Relaxed structures: Ni(001) on La-ended La2SiO5(010) (X1 oxyorthosilicate structure)

The metal film is strained to fit the substrate, and the learned potential PET-MAD placed it. DFT then relaxed the substrate's upper half and the film's two nearest planes, with the rest of the film rigid.

The substrate's slab alone (32 La, 80 O and 16 Si atoms), relaxed in r2SCAN+rVV10:
128
Lattice="7.0313 0 0 -1.126 17.612 0 0 0 32.4989" pbc="T T F"
O 2.617 0.568 5.5
O 5.569 9.374 5.5
O 3.69 7.233 5.8
O -0.388 16.039 5.8
O 0.946 7.459 6.141
O 3.898 16.265 6.141
Si 4.414 8.622 6.276
Si 0.335 17.428 6.276
O 2.102 5.086 6.354
O 5.055 13.892 6.354
La 6.723 4.484 6.644
Si 2.289 6.706 6.583
La 2.644 13.29 6.644
Si 5.242 15.512 6.583
O 0.258 0.803 6.786
La 4.588 0.858 6.802
O 4.977 3.192 6.811
O 3.21 9.609 6.786
La 0.509 9.664 6.802
O 0.898 11.998 6.811
O 5.32 8.224 7.728
O 1.241 17.03 7.728
O 2.571 6.842 8.183
O 5.524 15.648 8.183
La 3.194 4.381 8.369
O 5.388 5.584 8.367
La 6.147 13.187 8.369
O 1.309 14.39 8.367
O 0.756 3.578 8.479
O 3.709 12.384 8.479
O 3.207 1.915 8.947
Si 5.433 7.104 8.93
O 6.16 10.721 8.947
Si 1.354 15.909 8.93
La 0.941 1.282 8.968
La 3.894 10.088 8.968
O 5.58 0.983 9.232
O 1.501 9.789 9.232
O -0.251 7.083 9.864
O 2.702 15.889 9.864
O 4.339 7.59 10.015
O 0.261 16.396 10.015
Si 4.402 1.766 10.079
Si 0.323 10.572 10.079
O 4.752 3.325 10.448
O 0.673 12.131 10.448
La -0.143 4.609 10.467
O 2.148 5.282 10.501
La 2.81 13.415 10.467
O 5.1 14.088 10.501
La 1.971 7.651 10.564
La 4.924 16.457 10.564
O 0.614 0.857 11.379
O 4.041 0.889 11.376
O -0.038 9.695 11.376
O 3.566 9.663 11.379
La 5.482 7.832 12.122
La 1.403 16.638 12.122
O 1.079 3.354 12.268
La 3.38 4.519 12.341
O 5.646 5.406 12.32
O 4.031 12.16 12.268
La -0.699 13.325 12.341
O 1.567 14.212 12.32
Si 0.895 1.774 12.667
Si 3.848 10.58 12.667
O 3.283 6.984 12.775
O -0.795 15.79 12.775
O 0.8 7.571 12.914
O 3.753 16.377 12.914
O 2.147 1.179 13.518
O 5.1 9.985 13.518
O 6.706 1.792 13.766
Si 2.03 7.005 13.836
O 2.627 10.598 13.766
Si 4.982 15.811 13.836
O 4.338 3.321 14.171
O 0.259 12.127 14.171
La 4.503 0.957 14.343
La 6.569 4.299 14.269
O 1.845 5.434 14.259
La 0.425 9.763 14.343
La 2.491 13.105 14.269
O 4.798 14.241 14.259
O 5.835 7.912 15.052
O 2.192 7.978 15.122
O 1.756 16.718 15.052
O 5.144 16.784 15.122
La 0.997 0.975 15.729
La 3.949 9.781 15.729
O 5.125 5.471 15.907
O 1.047 14.277 15.907
O 0.792 3.319 16.047
O 3.745 12.125 16.047
La 3.049 4.144 16.075
La 6.001 12.95 16.075
Si 5.516 6.99 16.335
Si 1.437 15.796 16.335
O 3.269 1.676 16.451
O 6.222 10.482 16.451
O 5.813 1.266 16.9
O 1.734 10.072 16.9
O 4.33 7.793 17.196
O 0.251 16.599 17.196
O -0.337 6.799 17.457
O 2.615 15.605 17.457
Si 4.403 1.666 17.665
Si 0.324 10.472 17.665
O 2.128 5.362 17.801
La 1.871 7.662 17.831
O 5.081 14.168 17.801
La 4.823 16.468 17.831
O 4.443 3.22 18.178
O 0.365 12.026 18.178
La -0.154 4.27 18.257
La 2.798 13.076 18.257
O 4.141 0.523 18.777
O 0.062 9.329 18.777
La 5.297 7.689 19.445
La 1.219 16.495 19.445
O 5.493 5.557 19.736
O 3.088 7.181 19.732
O 1.415 14.363 19.736
O -0.991 15.986 19.732
O 1.265 3.601 19.755
La 3.172 4.736 19.773
O 4.218 12.407 19.755
La 6.125 13.542 19.773

The strained film alone (80 Ni atoms), relaxed in r2SCAN+rVV10:
80
Lattice="7.0313 0 0 -1.126 17.612 0 0 0 32.4989" pbc="T T F"
Ni 0.269 0.619 22.1
Ni 3.784 0.619 22.1
Ni 1.914 2.38 22.1
Ni 5.429 2.38 22.1
Ni 0.043 4.141 22.1
Ni 3.559 4.141 22.1
Ni 1.689 5.903 22.1
Ni 5.204 5.903 22.1
Ni -0.182 7.664 22.1
Ni 3.334 7.664 22.1
Ni 1.463 9.425 22.1
Ni 4.979 9.425 22.1
Ni -0.407 11.186 22.1
Ni 3.109 11.186 22.1
Ni 1.238 12.947 22.1
Ni 4.754 12.948 22.1
Ni -0.632 14.709 22.1
Ni 2.883 14.709 22.1
Ni 1.013 16.47 22.1
Ni 4.529 16.47 22.1
Ni 2.026 0.619 23.734
Ni 5.542 0.619 23.734
Ni 0.156 2.38 23.734
Ni 3.671 2.38 23.734
Ni 1.801 4.141 23.734
Ni 5.317 4.141 23.734
Ni -0.069 5.903 23.734
Ni 3.446 5.903 23.734
Ni 1.576 7.664 23.734
Ni 5.091 7.664 23.734
Ni -0.295 9.425 23.734
Ni 3.221 9.425 23.734
Ni 1.351 11.186 23.734
Ni 4.866 11.186 23.734
Ni -0.52 12.947 23.734
Ni 2.996 12.947 23.734
Ni 1.125 14.709 23.734
Ni 4.641 14.709 23.734
Ni -0.745 16.47 23.734
Ni 2.771 16.47 23.734
Ni 0.267 0.618 25.465
Ni 3.783 0.618 25.465
Ni 1.912 2.379 25.465
Ni 5.428 2.379 25.465
Ni 0.042 4.14 25.465
Ni 3.558 4.14 25.465
Ni 1.687 5.901 25.465
Ni 5.203 5.901 25.465
Ni -0.183 7.663 25.465
Ni 3.332 7.663 25.465
Ni 1.462 9.424 25.465
Ni 4.978 9.424 25.465
Ni -0.408 11.185 25.465
Ni 3.107 11.185 25.465
Ni 1.237 12.946 25.465
Ni 4.752 12.946 25.465
Ni -0.634 14.707 25.465
Ni 2.882 14.707 25.465
Ni 1.012 16.469 25.465
Ni 4.527 16.469 25.465
Ni 2.025 0.618 27.199
Ni 5.541 0.618 27.199
Ni 0.155 2.379 27.199
Ni 3.67 2.379 27.199
Ni 1.8 4.14 27.199
Ni 5.316 4.14 27.199
Ni -0.071 5.901 27.199
Ni 3.445 5.901 27.199
Ni 1.575 7.662 27.199
Ni 5.09 7.662 27.199
Ni -0.296 9.424 27.199
Ni 3.22 9.424 27.199
Ni 1.349 11.185 27.199
Ni 4.865 11.185 27.199
Ni -0.521 12.946 27.199
Ni 2.995 12.946 27.199
Ni 1.124 14.707 27.199
Ni 4.64 14.707 27.199
Ni -0.746 16.468 27.199
Ni 2.77 16.468 27.199
